Relaxed point defects in CuInSnSe4 (I-4)

Each is one defect in a periodic cell, named by the atoms that it adds and removes. Nearby atoms may have rearranged, and its site needn't be the most stable one. Unless it was free, the lattice is the bulk crystal's, which may come from another functional.

One interstitial Al atom (AlCu8In8Se32Sn8, charge +3), relaxed in HSE06:
57
Lattice="-11.5549 0 0 0 -11.5549 0 -5.7774 -5.7774 11.3525" pbc="T T T"
Se -7.214 -10.202 1.436
Se -4.366 -7.072 1.379
Se -1.463 -4.429 1.381
Se -10.162 -1.305 1.436
Se -1.512 -10.259 1.48
Se -10.096 -7.033 1.462
Se -7.278 -4.476 1.469
Se -4.302 -1.248 1.472
Sn -11.518 -8.696 2.721
Sn -5.848 -2.816 2.719
Al -2.913 -5.754 2.814
Sn -5.847 -8.693 2.924
Sn -11.532 -2.817 2.924
Se -7.42 -7.129 4.145
Se -7.368 -12.986 4.187
Se -13.197 -12.922 4.157
Se -10.009 -10.073 4.204
Se -4.184 -10.139 4.164
Se -13.14 -7.203 4.245
Se -9.96 -4.377 4.152
Se -4.235 -4.308 4.251
Cu -8.671 -8.617 5.649
Cu -8.7 -2.891 5.641
Cu -14.349 -14.334 5.729
In -5.783 -11.551 5.689
In -11.592 -11.521 5.691
Cu -3.022 -8.719 5.72
In -5.864 -5.877 5.785
In -11.509 -5.643 5.784
Se -10.144 -13.139 7.111
Se -13.019 -9.922 7.147
Se -7.226 -9.931 7.11
Se -10.138 -7.354 7.141
Se -7.232 -4.157 7.131
Se -4.355 -13.143 7.154
Se -4.356 -7.381 7.213
Se -13.012 -4.133 7.208
Sn -8.686 -11.535 8.443
Sn -14.469 -11.527 8.505
Sn -8.688 -5.751 8.502
Sn -14.463 -5.755 8.555
Se -10.292 -15.83 9.841
Se -12.853 -12.987 9.839
Se -7.06 -12.999 9.773
Se -16.089 -10.065 9.834
Se -10.321 -10.065 9.758
Se -7.088 -7.224 9.848
Se -16.076 -15.834 9.861
Se -12.86 -7.229 9.875
In -8.572 -14.485 11.216
In -8.81 -8.58 11.207
Cu -5.821 -17.297 11.333
In -14.45 -14.407 11.303
Cu -5.738 -11.638 11.264
Cu -11.643 -11.421 11.264
In -14.484 -8.66 11.31
Cu -11.554 -5.767 11.334

One interstitial Al atom (AlCu8In8Se32Sn8, charge +2, atomic moments summing to 0.7 μB), relaxed in HSE06:
57
Lattice="-11.5549 0 0 0 -11.5549 0 -5.7774 -5.7774 11.3525" pbc="T T T"
Se -10.097 -7.058 1.444
Se -4.333 -7.051 1.374
Se -7.268 -4.458 1.446
Se -1.482 -4.458 1.377
Se -7.425 -10.39 1.458
Se -1.474 -10.257 1.459
Se -4.333 -1.255 1.452
Se -9.943 -1.13 1.454
Sn -11.525 -8.687 2.74
Sn -5.842 -2.825 2.734
Sn -5.935 -8.762 2.825
Al -2.911 -5.752 2.794
Sn -11.456 -2.734 2.826
Se -4.211 -10.152 4.143
Se -7.463 -7.145 4.15
Se -9.925 -4.355 4.14
Se -7.344 -13.012 4.235
Se -13.177 -12.901 4.152
Se -10.037 -10.05 4.258
Se -13.139 -7.191 4.255
Se -4.239 -4.32 4.26
Cu -14.346 -14.326 5.697
In -11.63 -11.525 5.711
In -5.752 -11.539 5.697
Cu -3.041 -8.736 5.698
Cu -8.676 -8.594 5.688
Cu -8.706 -2.909 5.678
In -5.91 -5.902 5.766
In -11.469 -5.61 5.755
Se -10.15 -13.132 7.122
Se -7.223 -9.936 7.118
Se -4.339 -13.138 7.169
Se -13.041 -9.915 7.172
Se -4.366 -7.383 7.189
Se -10.15 -7.328 7.172
Se -7.229 -4.17 7.167
Se -13.009 -4.129 7.179
Sn -8.681 -11.539 8.448
Sn -14.471 -11.525 8.542
Sn -14.46 -5.758 8.512
Sn -8.692 -5.746 8.55
Se -7.04 -13.021 9.738
Se -10.325 -10.052 9.726
Se -16.092 -15.825 9.778
Se -12.832 -7.243 9.788
Se -10.291 -15.825 9.902
Se -12.864 -12.999 9.881
Se -16.081 -10.053 9.881
Se -7.093 -7.223 9.901
In -8.558 -14.445 11.247
In -8.812 -8.625 11.237
Cu -17.287 -17.302 11.334
Cu -11.637 -17.323 11.338
In -14.472 -14.479 11.3
Cu -5.76 -11.65 11.268
Cu -11.612 -11.419 11.264
In -14.451 -8.596 11.302

One interstitial Al atom (AlCu8In8Se32Sn8, charge +1), relaxed in HSE06:
57
Lattice="-11.5549 0 0 0 -11.5549 0 -5.7774 -5.7774 11.3525" pbc="T T T"
Se -7.646 -10.595 1.434
Se -10.09 -7.082 1.442
Se -4.284 -7 1.378
Se -1.523 -4.514 1.383
Se -7.263 -4.445 1.44
Se -4.355 -1.268 1.446
Se -9.719 -0.928 1.428
Se -1.44 -10.252 1.451
Sn -5.998 -8.8 2.642
Sn -11.421 -2.665 2.648
Sn -11.526 -8.68 2.766
Al -2.909 -5.754 2.836
Sn -5.833 -2.841 2.759
Se -13.172 -12.926 4.139
Se -4.237 -10.106 4.11
Se -7.458 -7.164 4.135
Se -9.946 -4.315 4.11
Se -7.32 -13.036 4.277
Se -10.061 -10.03 4.315
Se -13.125 -7.189 4.29
Se -4.248 -4.328 4.299
Cu -14.347 -14.313 5.708
In -11.669 -11.565 5.703
In -5.718 -11.494 5.67
Cu -3.039 -8.755 5.704
Cu -8.668 -8.564 5.706
In -11.428 -5.566 5.741
Cu -8.718 -2.932 5.691
In -5.951 -5.942 5.767
Se -10.151 -13.136 7.129
Se -7.223 -9.933 7.12
Se -4.345 -13.107 7.179
Se -13.041 -9.935 7.19
Se -4.366 -7.393 7.186
Se -10.15 -7.302 7.194
Se -7.237 -4.187 7.192
Se -13.006 -4.125 7.176
Sn -8.676 -11.543 8.442
Sn -14.456 -5.764 8.489
Sn -14.476 -11.524 8.576
Sn -8.696 -5.743 8.599
Se -16.112 -15.805 9.695
Se -7.035 -13.034 9.727
Se -10.323 -10.043 9.705
Se -12.807 -7.269 9.715
Se -12.879 -13.009 9.926
Se -16.068 -10.042 9.938
Se -10.294 -15.83 9.974
Se -7.094 -7.217 9.959
Cu -17.214 -17.28 11.324
In -14.501 -14.543 11.295
In -8.551 -14.414 11.284
Cu -5.766 -11.668 11.279
Cu -11.593 -11.409 11.263
In -8.811 -8.663 11.27
In -14.419 -8.54 11.307
Cu -11.705 -5.797 11.341
